Relaxed structures: P63/mmc Os(0001) on Pnma Sb2Se3(100)

15 cells of Os(0001) on 2 of Sb2Se3(100), with [11-20] along [010]; the film is strained by −1.5% and −2.5% in the plane and +1.0% along its normal. The learned potential PET-MAD placed the film on the substrate, for up to three pairs of terminations. DFT then relaxed up to 6 Å on each side of the interface, with the rest of the substrate held and the rest of the film rigid, and the same atoms of each slab alone.

The interface (Os90Sb32Se48), relaxed in r2SCAN+rVV10:
170
Lattice="-7.983 0 0 -3.9915 -11.6356 0 0 0 50.4" pbc="T T F"
Se -10.981 -9.415 6.925
Se -6.989 -9.415 6.925
Se -8.986 -6.355 7.743
Se -4.995 -6.355 7.743
Sb -8.989 -11.11 7.797
Sb -4.997 -11.11 7.797
Se -6.986 -1.552 8.921
Se -2.994 -1.552 8.921
Sb -6.991 -7.593 8.987
Sb -3 -7.593 8.987
Sb -8.986 -3.757 9.904
Sb -4.995 -3.757 9.904
Se -8.983 -10.143 10.176
Se -4.991 -10.143 10.176
Se -6.989 -5.22 11.007
Se -2.998 -5.22 11.007
Sb -6.99 -0.424 11.25
Sb -2.999 -0.424 11.25
Se -4.989 -2.251 12.075
Se -0.998 -2.251 12.075
Se -6.985 -8.068 13.029
Se -2.994 -8.068 13.029
Sb -8.981 -6.258 13.809
Sb -4.989 -6.258 13.809
Se -8.981 -11.002 14.021
Se -4.989 -11.002 14.021
Se -6.985 -4.331 14.91
Se -2.994 -4.331 14.91
Sb -10.977 -9.64 15.191
Sb -6.985 -9.64 15.191
Sb -4.989 -1.996 15.91
Sb -0.998 -1.996 15.91
Se -8.981 -7.304 16.191
Se -4.989 -7.304 16.191
Se -6.985 -0.633 17.08
Se -2.994 -0.633 17.08
Sb -6.985 -5.378 17.292
Sb -2.994 -5.378 17.292
Se -8.981 -3.567 18.071
Se -4.989 -3.567 18.071
Se -10.977 -9.385 19.026
Se -6.985 -9.385 19.026
Sb -8.981 -11.196 19.805
Sb -4.989 -11.196 19.805
Se -8.981 -6.451 20.017
Se -4.989 -6.451 20.017
Se -6.985 -1.487 20.907
Se -2.994 -1.487 20.907
Sb -6.985 -7.814 21.187
Sb -2.994 -7.814 21.187
Sb -8.981 -3.822 21.906
Sb -4.989 -3.822 21.906
Se -8.981 -10.149 22.187
Se -4.989 -10.149 22.187
Se -6.985 -5.184 23.076
Se -2.994 -5.184 23.076
Sb -6.985 -0.44 23.289
Sb -2.994 -0.44 23.289
Se -4.989 -2.251 24.068
Se -0.998 -2.251 24.068
Se -7.2 -8.16 25.045
Se -3.117 -7.764 25.154
Se -4.954 -10.873 25.947
Sb -9.072 -6.185 25.957
Sb -4.827 -5.87 26.223
Se -9.224 -11.037 26.286
Se -7.127 -2.802 27.046
Se -2.978 -4.38 27.081
Sb -7.037 -9.245 27.34
Sb -11.102 -9.308 27.364
Sb -0.756 -0.974 27.905
Se -9.042 -7.52 28.223
Sb -5.848 -0.952 28.308
Se -5.149 -7.395 28.356
Sb -7.479 -5.632 30.405
Sb -2.786 -5.646 30.413
Se -6.473 -10.604 30.707
Se -10.432 -9.85 30.731
Se -5.13 -3.405 30.705
Se -1.144 -2.572 30.689
Os -9.123 -4.429 32.399
Os -6.425 -4.402 32.649
Os -3.842 -4.406 32.648
Os -10.448 -11.396 32.7
Os -7.773 -11.4 32.71
Os -5.148 -11.384 32.713
Os -6.464 -9.077 32.69
Os -3.789 -9.056 32.696
Os -9.134 -9.046 32.711
Os -7.783 -6.788 32.711
Os -5.131 -6.769 32.716
Os -2.47 -6.772 32.73
Os -7.8 -2.06 32.706
Os -5.135 -2.06 32.735
Os -2.462 -2.087 32.713
Os -10.454 -9.86 34.795
Os -7.787 -9.852 34.803
Os -5.131 -9.844 34.796
Os -6.458 -7.518 34.834
Os -3.808 -7.52 34.818
Os -7.809 -5.196 34.78
Os -5.131 -5.205 34.769
Os -2.455 -5.193 34.787
Os -6.466 -2.869 34.807
Os -3.799 -2.871 34.81
Os -1.136 -2.883 34.781
Os -7.783 -0.544 34.822
Os -5.133 -0.53 34.842
Os -2.474 -0.547 34.8
Os -9.118 -7.524 34.856
Os -10.46 -11.394 36.972
Os -7.791 -11.395 36.974
Os -5.137 -11.397 36.972
Os -9.126 -9.073 36.977
Os -6.464 -9.07 36.966
Os -3.804 -9.069 36.971
Os -7.795 -6.731 36.97
Os -5.134 -6.734 36.979
Os -2.476 -6.732 36.978
Os -9.127 -4.412 36.95
Os -6.466 -4.418 36.964
Os -3.806 -4.417 36.966
Os -7.803 -2.093 36.971
Os -5.135 -2.089 36.966
Os -2.47 -2.093 36.968
Os -10.451 -9.855 39.183
Os -7.79 -9.855 39.183
Os -5.129 -9.855 39.183
Os -9.12 -7.528 39.183
Os -6.459 -7.528 39.183
Os -3.798 -7.528 39.183
Os -7.79 -5.201 39.183
Os -5.129 -5.201 39.183
Os -2.468 -5.201 39.183
Os -6.459 -2.874 39.183
Os -3.798 -2.874 39.183
Os -1.137 -2.874 39.183
Os -7.79 -0.547 39.183
Os -5.129 -0.547 39.183
Os -2.468 -0.547 39.183
Os -10.452 -11.405 41.382
Os -7.791 -11.405 41.382
Os -5.13 -11.405 41.382
Os -9.121 -9.078 41.382
Os -6.46 -9.078 41.382
Os -3.799 -9.078 41.382
Os -7.791 -6.751 41.382
Os -5.13 -6.751 41.382
Os -2.469 -6.751 41.382
Os -9.121 -4.424 41.382
Os -6.46 -4.424 41.382
Os -3.799 -4.424 41.382
Os -7.791 -2.097 41.382
Os -5.13 -2.097 41.382
Os -2.469 -2.097 41.382
Os -10.451 -9.857 43.492
Os -7.79 -9.857 43.492
Os -5.129 -9.857 43.492
Os -9.12 -7.53 43.492
Os -6.459 -7.53 43.492
Os -3.798 -7.53 43.492
Os -7.79 -5.203 43.492
Os -5.129 -5.203 43.492
Os -2.468 -5.203 43.492
Os -6.459 -2.876 43.492
Os -3.798 -2.876 43.492
Os -1.137 -2.876 43.492
Os -7.79 -0.549 43.492
Os -5.129 -0.549 43.492
Os -2.468 -0.549 43.492

The strained slab of P63/mmc Os(0001) alone (Os90), relaxed in r2SCAN+rVV10:
90
Lattice="-7.983 0 0 -3.9915 -11.6356 0 0 0 24" pbc="T T F"
Os -10.475 -11.396 6.605
Os -7.814 -11.396 6.605
Os -5.153 -11.396 6.605
Os -9.144 -9.069 6.605
Os -6.483 -9.069 6.605
Os -3.822 -9.069 6.605
Os -7.814 -6.742 6.605
Os -5.153 -6.742 6.605
Os -2.492 -6.742 6.605
Os -9.144 -4.415 6.605
Os -6.483 -4.415 6.605
Os -3.822 -4.415 6.605
Os -7.814 -2.087 6.605
Os -5.153 -2.087 6.605
Os -2.492 -2.087 6.605
Os -10.473 -9.852 8.7
Os -7.812 -9.852 8.7
Os -5.151 -9.852 8.699
Os -9.143 -7.525 8.7
Os -6.481 -7.525 8.7
Os -3.821 -7.525 8.7
Os -7.812 -5.198 8.7
Os -5.151 -5.198 8.7
Os -2.49 -5.198 8.7
Os -6.481 -2.871 8.7
Os -3.821 -2.871 8.699
Os -1.16 -2.871 8.7
Os -7.812 -0.544 8.699
Os -5.151 -0.544 8.7
Os -2.49 -0.544 8.7
Os -10.476 -11.399 10.875
Os -7.815 -11.399 10.875
Os -5.154 -11.399 10.875
Os -9.146 -9.072 10.875
Os -6.485 -9.072 10.875
Os -3.824 -9.072 10.875
Os -7.815 -6.745 10.875
Os -5.154 -6.745 10.875
Os -2.493 -6.745 10.875
Os -9.146 -4.418 10.875
Os -6.485 -4.418 10.875
Os -3.824 -4.418 10.875
Os -7.815 -2.091 10.875
Os -5.154 -2.091 10.875
Os -2.493 -2.091 10.875
Os -10.467 -9.848 13.087
Os -7.806 -9.848 13.087
Os -5.145 -9.848 13.087
Os -9.137 -7.521 13.087
Os -6.476 -7.521 13.087
Os -3.815 -7.521 13.087
Os -7.806 -5.193 13.087
Os -5.145 -5.193 13.087
Os -2.485 -5.193 13.087
Os -6.476 -2.866 13.087
Os -3.815 -2.866 13.087
Os -1.154 -2.866 13.087
Os -7.806 -0.539 13.087
Os -5.145 -0.539 13.087
Os -2.485 -0.539 13.087
Os -10.468 -11.397 15.286
Os -7.807 -11.397 15.286
Os -5.146 -11.397 15.286
Os -9.138 -9.07 15.286
Os -6.477 -9.07 15.286
Os -3.816 -9.07 15.286
Os -7.807 -6.743 15.286
Os -5.146 -6.743 15.286
Os -2.485 -6.743 15.286
Os -9.138 -4.416 15.286
Os -6.477 -4.416 15.286
Os -3.816 -4.416 15.286
Os -7.807 -2.089 15.286
Os -5.146 -2.089 15.286
Os -2.485 -2.089 15.286
Os -10.467 -9.85 17.396
Os -7.806 -9.85 17.396
Os -5.145 -9.85 17.396
Os -9.137 -7.523 17.396
Os -6.476 -7.523 17.396
Os -3.815 -7.523 17.396
Os -7.806 -5.196 17.396
Os -5.145 -5.196 17.396
Os -2.484 -5.196 17.396
Os -6.476 -2.868 17.396
Os -3.815 -2.868 17.396
Os -1.154 -2.868 17.396
Os -7.806 -0.541 17.396
Os -5.145 -0.541 17.396
Os -2.484 -0.541 17.396
